Relaxed structures from a DFT study of these cases:
- a 2-atom Zn cluster on Ru(0001)
- a single Zn adatom on Ru(0001)
- a 3-atom Zn cluster on Ru(0001)
- a 4-atom Zn cluster on Ru(0001)
- a 5-atom Zn cluster on Ru(0001)
- a 6-atom Zn cluster on Ru(0001)

They can include metastable forms and reference structures, such as a clean host or a free molecule. Learned potentials proposed many of the starting structures, and made any amorphous part.

A slab (Ru64Zn6), relaxed in r2SCAN+rVV10 with the first 32 atoms held:
70
Lattice="10.7864 0 0 5.3932 9.3413 0 0 0 24.9" pbc="T T F"
Ru 0 0 2
Ru 2.697 0 2
Ru 5.393 0 2
Ru 8.09 0 2
Ru 1.348 2.335 2
Ru 4.045 2.335 2
Ru 6.742 2.335 2
Ru 9.438 2.335 2
Ru 2.697 4.671 2
Ru 5.393 4.671 2
Ru 8.09 4.671 2
Ru 10.786 4.671 2
Ru 4.045 7.006 2
Ru 6.742 7.006 2
Ru 9.438 7.006 2
Ru 12.135 7.006 2
Ru 2.697 1.557 4.127
Ru 5.393 1.557 4.127
Ru 8.09 1.557 4.127
Ru 10.786 1.557 4.127
Ru 4.045 3.892 4.127
Ru 6.742 3.892 4.127
Ru 9.438 3.892 4.127
Ru 12.135 3.892 4.127
Ru 5.393 6.228 4.127
Ru 8.09 6.228 4.127
Ru 10.786 6.228 4.127
Ru 13.483 6.228 4.127
Ru 6.742 8.563 4.127
Ru 9.438 8.563 4.127
Ru 12.135 8.563 4.127
Ru 14.831 8.563 4.127
Ru 8.098 0.002 6.239
Ru 1.356 2.338 6.25
Ru 4.049 2.322 6.23
Ru 6.74 2.336 6.242
Ru 5.397 4.673 6.242
Ru 8.092 4.677 6.242
Ru 10.792 4.668 6.238
Ru 13.478 4.667 6.244
Ru 6.758 7.014 6.23
Ru 9.444 7.012 6.235
Ru 12.133 7.01 6.248
Ru 14.836 7.018 6.245
Ru 5.398 9.339 6.25
Ru 10.787 9.338 6.235
Ru 2.696 0.004 6.269
Ru 9.443 2.336 6.251
Ru 5.401 1.529 8.315
Ru 8.088 1.544 8.308
Ru 2.693 1.559 8.312
Ru 10.793 1.557 8.307
Ru 4.044 3.867 8.313
Ru 6.775 3.874 8.337
Ru 9.451 3.904 8.308
Ru 12.092 3.866 8.321
Ru 5.417 6.246 8.316
Ru 8.119 6.242 8.314
Ru 10.739 6.207 8.317
Ru 13.506 6.217 8.312
Ru 6.741 8.567 8.312
Ru 9.438 8.565 8.306
Ru 12.132 8.618 8.318
Ru 14.836 8.618 8.32
Zn 12.159 6.985 10.319
Zn 5.417 3.071 10.39
Zn 2.69 4.562 10.39
Zn 6.808 5.446 10.389
Zn 4.124 7.076 10.39
Zn 4.742 5.061 11.693

A slab (Ru64Zn6), relaxed in r2SCAN+rVV10 with the first 32 atoms held:
70
Lattice="10.7864 0 0 5.3932 9.3413 0 0 0 24.9" pbc="T T F"
Ru 0 0 2
Ru 2.697 0 2
Ru 5.393 0 2
Ru 8.09 0 2
Ru 1.348 2.335 2
Ru 4.045 2.335 2
Ru 6.742 2.335 2
Ru 9.438 2.335 2
Ru 2.697 4.671 2
Ru 5.393 4.671 2
Ru 8.09 4.671 2
Ru 10.786 4.671 2
Ru 4.045 7.006 2
Ru 6.742 7.006 2
Ru 9.438 7.006 2
Ru 12.135 7.006 2
Ru 2.697 1.557 4.127
Ru 5.393 1.557 4.127
Ru 8.09 1.557 4.127
Ru 10.786 1.557 4.127
Ru 4.045 3.892 4.127
Ru 6.742 3.892 4.127
Ru 9.438 3.892 4.127
Ru 12.135 3.892 4.127
Ru 5.393 6.228 4.127
Ru 8.09 6.228 4.127
Ru 10.786 6.228 4.127
Ru 13.483 6.228 4.127
Ru 6.742 8.563 4.127
Ru 9.438 8.563 4.127
Ru 12.135 8.563 4.127
Ru 14.831 8.563 4.127
Ru 5.4 0.001 6.241
Ru 10.786 0.003 6.246
Ru 4.049 2.341 6.241
Ru 6.749 2.34 6.24
Ru 9.454 2.336 6.248
Ru 12.133 2.341 6.229
Ru 2.698 4.674 6.242
Ru 5.38 4.683 6.237
Ru 8.098 4.684 6.247
Ru 10.792 4.674 6.242
Ru 6.744 7.004 6.246
Ru 9.442 7.002 6.229
Ru 12.138 7.006 6.242
Ru 13.486 9.324 6.238
Ru 2.698 0.001 6.252
Ru 4.045 7.006 6.264
Ru 8.084 1.528 8.301
Ru 10.835 1.534 8.321
Ru 2.655 1.561 8.325
Ru 5.427 1.577 8.324
Ru 4.02 3.912 8.32
Ru 6.714 3.902 8.3
Ru 9.483 3.918 8.337
Ru 12.145 3.89 8.298
Ru 5.395 6.233 8.313
Ru 10.789 6.237 8.298
Ru 13.487 6.23 8.305
Ru 8.095 6.281 8.321
Ru 9.421 8.526 8.325
Ru 12.139 8.531 8.32
Ru 6.743 8.564 8.316
Ru 14.837 8.562 8.313
Zn 4.089 0.805 10.343
Zn 6.828 0.725 10.417
Zn 9.456 2.292 10.359
Zn 5.392 3.217 10.417
Zn 8.06 4.707 10.359
Zn 7.434 2.735 11.73

A slab (Ru64Zn6), relaxed in RPBE with the first 32 atoms held:
70
Lattice="10.9376 0 0 5.4688 9.4723 0 0 0 25.2491" pbc="T T F"
Ru 0 0 2.028
Ru 2.735 0 2.028
Ru 5.469 0 2.028
Ru 8.203 0 2.028
Ru 1.367 2.368 2.028
Ru 4.102 2.368 2.028
Ru 6.837 2.368 2.028
Ru 9.57 2.368 2.028
Ru 2.735 4.737 2.028
Ru 5.469 4.737 2.028
Ru 8.203 4.737 2.028
Ru 10.937 4.737 2.028
Ru 4.102 7.104 2.028
Ru 6.836 7.104 2.028
Ru 9.57 7.104 2.028
Ru 12.305 7.104 2.028
Ru 2.735 1.579 4.185
Ru 5.469 1.579 4.185
Ru 8.203 1.579 4.185
Ru 10.937 1.579 4.185
Ru 4.102 3.947 4.185
Ru 6.836 3.947 4.185
Ru 9.57 3.947 4.185
Ru 12.305 3.947 4.185
Ru 5.469 6.315 4.185
Ru 8.203 6.315 4.185
Ru 10.937 6.315 4.185
Ru 13.672 6.315 4.185
Ru 6.837 8.683 4.185
Ru 9.57 8.683 4.185
Ru 12.305 8.683 4.185
Ru 15.039 8.683 4.185
Ru 1.37 2.372 6.327
Ru 4.099 2.372 6.328
Ru 6.831 2.371 6.316
Ru 9.575 2.371 6.316
Ru 2.734 4.736 6.308
Ru 5.465 4.737 6.327
Ru 8.203 4.739 6.338
Ru 10.942 4.737 6.327
Ru 4.1 7.1 6.328
Ru 6.839 7.106 6.346
Ru 9.567 7.106 6.346
Ru 12.306 7.1 6.328
Ru 5.471 9.471 6.338
Ru 8.203 9.469 6.346
Ru 10.936 9.471 6.338
Ru 13.672 9.467 6.316
Ru 5.435 1.537 8.446
Ru 10.972 1.537 8.446
Ru 2.734 1.581 8.421
Ru 8.203 1.579 8.383
Ru 4.078 3.961 8.422
Ru 6.855 3.997 8.446
Ru 9.552 3.997 8.446
Ru 12.329 3.961 8.422
Ru 5.467 6.314 8.421
Ru 8.203 6.332 8.424
Ru 10.94 6.314 8.421
Ru 13.672 6.287 8.422
Ru 6.85 8.675 8.424
Ru 9.556 8.675 8.424
Ru 12.252 8.674 8.446
Ru 15.092 8.674 8.446
Zn 5.475 3.154 10.536
Zn 10.932 3.155 10.536
Zn 13.672 7.901 10.538
Zn 6.812 0.775 10.612
Zn 9.596 0.776 10.612
Zn 8.203 3.187 10.612

A slab (Ru64Zn6), relaxed in PBEsol with the first 32 atoms held:
70
Lattice="10.7644 0 0 5.3822 9.3222 0 0 0 24.8492" pbc="T T F"
Ru 0 0 1.996
Ru 2.692 0 1.996
Ru 5.382 0 1.996
Ru 8.073 0 1.996
Ru 1.345 2.33 1.996
Ru 4.037 2.33 1.996
Ru 6.728 2.33 1.996
Ru 9.419 2.33 1.996
Ru 2.692 4.662 1.996
Ru 5.382 4.662 1.996
Ru 8.073 4.662 1.996
Ru 10.764 4.662 1.996
Ru 4.037 6.992 1.996
Ru 6.728 6.992 1.996
Ru 9.419 6.992 1.996
Ru 12.11 6.992 1.996
Ru 2.692 1.554 4.119
Ru 5.382 1.554 4.119
Ru 8.073 1.554 4.119
Ru 10.764 1.554 4.119
Ru 4.037 3.884 4.119
Ru 6.728 3.884 4.119
Ru 9.419 3.884 4.119
Ru 12.11 3.884 4.119
Ru 5.382 6.215 4.119
Ru 8.073 6.215 4.119
Ru 10.764 6.215 4.119
Ru 13.456 6.215 4.119
Ru 6.728 8.546 4.119
Ru 9.419 8.546 4.119
Ru 12.11 8.546 4.119
Ru 14.801 8.546 4.119
Ru 1.349 2.334 6.23
Ru 4.033 2.335 6.23
Ru 6.721 2.334 6.215
Ru 9.425 2.334 6.216
Ru 2.691 4.661 6.213
Ru 5.377 4.663 6.229
Ru 8.073 4.665 6.236
Ru 10.77 4.663 6.229
Ru 4.035 6.987 6.23
Ru 6.73 6.993 6.248
Ru 9.416 6.993 6.248
Ru 12.111 6.987 6.23
Ru 5.385 9.321 6.236
Ru 8.073 9.319 6.248
Ru 10.761 9.321 6.236
Ru 13.456 9.315 6.216
Ru 8.073 1.554 8.244
Ru 5.348 1.511 8.316
Ru 10.799 1.511 8.316
Ru 2.691 1.557 8.298
Ru 4.015 3.897 8.301
Ru 6.748 3.935 8.315
Ru 9.399 3.935 8.315
Ru 12.132 3.897 8.301
Ru 5.38 6.213 8.298
Ru 8.073 6.232 8.298
Ru 10.767 6.213 8.298
Ru 13.456 6.19 8.301
Ru 6.743 8.537 8.298
Ru 9.404 8.537 8.298
Ru 12.056 8.537 8.316
Ru 14.855 8.537 8.316
Zn 5.432 3.079 10.341
Zn 10.715 3.079 10.341
Zn 13.455 7.825 10.341
Zn 6.734 0.781 10.412
Zn 9.413 0.781 10.412
Zn 8.073 3.1 10.412

A slab (Ru64Zn6), relaxed in RPBE with the first 32 atoms held:
70
Lattice="10.9376 0 0 5.4688 9.4723 0 0 0 25.2491" pbc="T T F"
Ru 0 0 2.028
Ru 2.735 0 2.028
Ru 5.469 0 2.028
Ru 8.203 0 2.028
Ru 1.367 2.368 2.028
Ru 4.102 2.368 2.028
Ru 6.837 2.368 2.028
Ru 9.57 2.368 2.028
Ru 2.735 4.737 2.028
Ru 5.469 4.737 2.028
Ru 8.203 4.737 2.028
Ru 10.937 4.737 2.028
Ru 4.102 7.104 2.028
Ru 6.836 7.104 2.028
Ru 9.57 7.104 2.028
Ru 12.305 7.104 2.028
Ru 2.735 1.579 4.185
Ru 5.469 1.579 4.185
Ru 8.203 1.579 4.185
Ru 10.937 1.579 4.185
Ru 4.102 3.947 4.185
Ru 6.836 3.947 4.185
Ru 9.57 3.947 4.185
Ru 12.305 3.947 4.185
Ru 5.469 6.315 4.185
Ru 8.203 6.315 4.185
Ru 10.937 6.315 4.185
Ru 13.672 6.315 4.185
Ru 6.837 8.683 4.185
Ru 9.57 8.683 4.185
Ru 12.305 8.683 4.185
Ru 15.039 8.683 4.185
Ru 8.208 0.002 6.325
Ru 1.372 2.369 6.337
Ru 4.102 2.353 6.316
Ru 6.834 2.369 6.33
Ru 9.572 2.367 6.337
Ru 5.47 4.735 6.327
Ru 8.201 4.737 6.33
Ru 10.939 4.73 6.324
Ru 13.665 4.734 6.335
Ru 6.849 7.111 6.316
Ru 9.573 7.108 6.325
Ru 12.304 7.104 6.335
Ru 15.037 7.111 6.335
Ru 5.47 9.467 6.337
Ru 10.935 9.467 6.325
Ru 2.731 0.002 6.354
Ru 5.473 1.549 8.425
Ru 2.728 1.578 8.422
Ru 8.201 1.564 8.419
Ru 10.941 1.576 8.417
Ru 4.098 3.919 8.425
Ru 12.26 3.919 8.432
Ru 9.582 3.956 8.418
Ru 5.491 6.331 8.424
Ru 8.231 6.325 8.425
Ru 10.889 6.29 8.426
Ru 13.687 6.305 8.446
Ru 6.833 8.688 8.422
Ru 9.566 8.685 8.418
Ru 12.301 8.737 8.426
Ru 15.041 8.735 8.432
Ru 6.865 3.929 8.458
Zn 12.291 7.112 10.504
Zn 5.469 3.108 10.57
Zn 2.751 4.582 10.573
Zn 6.875 5.551 10.57
Zn 4.244 7.164 10.572
Zn 4.802 5.117 12.079

A slab (Ru64Zn6), relaxed in PBEsol with the first 32 atoms held:
70
Lattice="10.7644 0 0 5.3822 9.3222 0 0 0 24.8492" pbc="T T F"
Ru 0 0 1.996
Ru 2.692 0 1.996
Ru 5.382 0 1.996
Ru 8.073 0 1.996
Ru 1.345 2.33 1.996
Ru 4.037 2.33 1.996
Ru 6.728 2.33 1.996
Ru 9.419 2.33 1.996
Ru 2.692 4.662 1.996
Ru 5.382 4.662 1.996
Ru 8.073 4.662 1.996
Ru 10.764 4.662 1.996
Ru 4.037 6.992 1.996
Ru 6.728 6.992 1.996
Ru 9.419 6.992 1.996
Ru 12.11 6.992 1.996
Ru 2.692 1.554 4.119
Ru 5.382 1.554 4.119
Ru 8.073 1.554 4.119
Ru 10.764 1.554 4.119
Ru 4.037 3.884 4.119
Ru 6.728 3.884 4.119
Ru 9.419 3.884 4.119
Ru 12.11 3.884 4.119
Ru 5.382 6.215 4.119
Ru 8.073 6.215 4.119
Ru 10.764 6.215 4.119
Ru 13.456 6.215 4.119
Ru 6.728 8.546 4.119
Ru 9.419 8.546 4.119
Ru 12.11 8.546 4.119
Ru 14.801 8.546 4.119
Ru 8.077 0.002 6.228
Ru 1.349 2.331 6.238
Ru 4.036 2.316 6.219
Ru 6.724 2.329 6.23
Ru 9.419 2.329 6.239
Ru 5.382 4.66 6.228
Ru 8.072 4.663 6.23
Ru 10.764 4.655 6.227
Ru 13.448 4.655 6.231
Ru 6.738 6.998 6.219
Ru 9.421 6.995 6.225
Ru 12.105 6.993 6.233
Ru 14.801 6.999 6.232
Ru 5.383 9.317 6.238
Ru 10.762 9.317 6.226
Ru 2.687 0.001 6.256
Ru 5.384 1.525 8.301
Ru 8.07 1.54 8.295
Ru 2.684 1.552 8.298
Ru 10.767 1.551 8.291
Ru 4.031 3.859 8.299
Ru 6.758 3.865 8.321
Ru 9.428 3.892 8.295
Ru 12.065 3.856 8.306
Ru 5.401 6.231 8.301
Ru 8.098 6.227 8.3
Ru 10.717 6.192 8.302
Ru 13.471 6.204 8.296
Ru 9.415 8.546 8.293
Ru 6.725 8.55 8.298
Ru 12.105 8.595 8.303
Ru 14.803 8.597 8.305
Zn 12.125 6.976 10.308
Zn 5.402 3.064 10.373
Zn 2.684 4.556 10.376
Zn 6.785 5.435 10.373
Zn 4.115 7.054 10.375
Zn 4.729 5.046 11.697
